Relaxed crystal structures

LiBeBO3 (P-6c2), relaxed in r2SCAN:
{"group": "P-6c2", "cell": {"a": 4.535, "c": 5.721}, "sites": [["Li", "2a", 0, 0, 0], ["B", "2d", "1/3", "2/3", 0.25], ["Be", "2f", "2/3", "1/3", 0.25], ["O", "6k", 0.349, 0.3714, 0.25]]}

LiMgBO3 (Cm), relaxed in r2SCAN:
{"group": "Cm", "cell": {"a": 9.359, "b": 2.97, "c": 4.72, "beta": 120.67}, "sites": [["Li", "2a", 0.217, 0, 0.677], ["Mg", "2a", 0.3927, 0, 0.3873], ["B", "2a", 0.0181, 0, -0.0048], ["O", "2a", 0.1659, 0, 0.0112], ["O", "2a", 0.8709, 0, 0.6841], ["O", "2a", 0.0036, 0, 0.274]]}

Li2MgHfO4 (P2/m), relaxed in r2SCAN:
{"group": "P2/m", "cell": {"a": 5.251, "b": 3.103, "c": 5.158, "beta": 108.59}, "sites": [["Hf", "1a", 0, 0, 0], ["Mg", "1e", 0.5, 0.5, 0], ["Li", "1f", 0, 0.5, 0.5], ["Li", "1g", 0.5, 0, 0.5], ["O", "2m", 0.2574, 0, 0.772], ["O", "2n", 0.7665, 0.5, 0.768]]}

Li2HfO3 (Immm), relaxed in r2SCAN:
{"group": "Immm", "cell": {"a": 3.109, "b": 4.138, "c": 9.171}, "sites": [["Hf", "2a", 0, 0, 0], ["Li", "4i", 0, 0, 0.3271], ["O", "2d", 0.5, 0, 0.5], ["O", "4j", 0.5, 0, 0.153]]}

LiBO2 (Cmc21), relaxed in r2SCAN:
{"group": "Cmc2_1", "cell": {"a": 3.075, "b": 11.167, "c": 4.305}, "sites": [["Li", "4a", 0, 0.6851, 0.76], ["B", "4a", 0, 0.0606, 0.3508], ["O", "4a", 0, 0.0459, 0.0258], ["O", "4a", 0, 0.1687, 0.4741]]}
